Relaxed crystal structures

EuPd2PtP (P4/nmm), relaxed in r2SCAN:
{"group": "P4/nmm", "origin": 2, "cell": {"a": 5.799, "c": 5.406}, "sites": [["Eu", "2a", 0.75, 0.25, 0], ["Pd", "4e", 0, 0, 0.5], ["Pt", "2c", 0.25, 0.25, 0.1435], ["P", "2c", 0.25, 0.25, 0.7264]]}

Pd4PtSnP (P4/mmm), relaxed in r2SCAN:
{"group": "P4/mmm", "cell": {"a": 3.957, "c": 7.009}, "sites": [["Pt", "1a", 0, 0, 0], ["Sn", "1c", 0.5, 0.5, 0], ["Pd", "4i", 0, 0.5, 0.3004], ["P", "1b", 0, 0, 0.5]]}

LaPd2GeP (P4/mmm), relaxed in r2SCAN:
{"group": "P4/mmm", "cell": {"a": 4.289, "c": 10.065}, "sites": [["La", "1a", 0, 0, 0], ["La", "1d", 0.5, 0.5, 0.5], ["Pd", "4i", 0, 0.5, 0.2621], ["P", "2g", 0, 0, 0.386], ["Ge", "2h", 0.5, 0.5, 0.1231]]}

LaPdPtP2 (I-4m2), relaxed in r2SCAN:
{"group": "I-4m2", "cell": {"a": 4.245, "c": 9.846}, "sites": [["La", "2a", 0, 0, 0], ["Pd", "2c", 0, 0.5, 0.25], ["Pt", "2d", 0, 0.5, 0.75], ["P", "4e", 0, 0, 0.3843]]}

Pd4PtSnP (Pmm2), relaxed in r2SCAN:
{"group": "Pmm2", "cell": {"a": 4.014, "b": 3.916, "c": 6.968}, "sites": [["Pd", "1a", 0, 0, 0], ["Sn", "1d", 0.5, 0.5, -0.0024], ["Pt", "1b", 0, 0.5, 0.3001], ["Pd", "1c", 0.5, 0, 0.2959], ["Pd", "1b", 0, 0.5, 0.7035], ["Pd", "1c", 0.5, 0, 0.6997], ["P", "1a", 0, 0, 0.498]]}

Pd4PtSbP (P4/mmm), relaxed in r2SCAN:
{"group": "P4/mmm", "cell": {"a": 3.954, "c": 7.104}, "sites": [["Pt", "1a", 0, 0, 0], ["Sb", "1c", 0.5, 0.5, 0], ["Pd", "4i", 0, 0.5, 0.3032], ["P", "1b", 0, 0, 0.5]]}

Pd4PtSnP (Pmma), relaxed in r2SCAN:
{"group": "Pmma", "cell": {"a": 7.836, "b": 4.003, "c": 6.984}, "sites": [["Pd", "2a", 0, 0, 0], ["P", "2c", 0, 0, 0.5], ["Sn", "2f", 0.25, 0.5, 1.0005], ["Pt", "2e", 0.25, 0, 0.2993], ["Pd", "2e", 0.25, 0, 0.7021], ["Pd", "4j", 0.0006, 0.5, 0.2984]]}

Pd4PtSnP (P4/nmm), relaxed in r2SCAN:
{"group": "P4/nmm", "origin": 2, "cell": {"a": 3.97, "c": 13.937}, "sites": [["Pt", "2a", 0.75, 0.25, 0], ["P", "2c", 0.25, 0.25, 0.1092], ["Pd", "4f", 0.75, 0.25, 0.2043], ["Pd", "2c", 0.25, 0.25, 0.3502], ["Sn", "2c", 0.25, 0.25, 0.6397], ["Pd", "2b", 0.75, 0.25, 0.5]]}
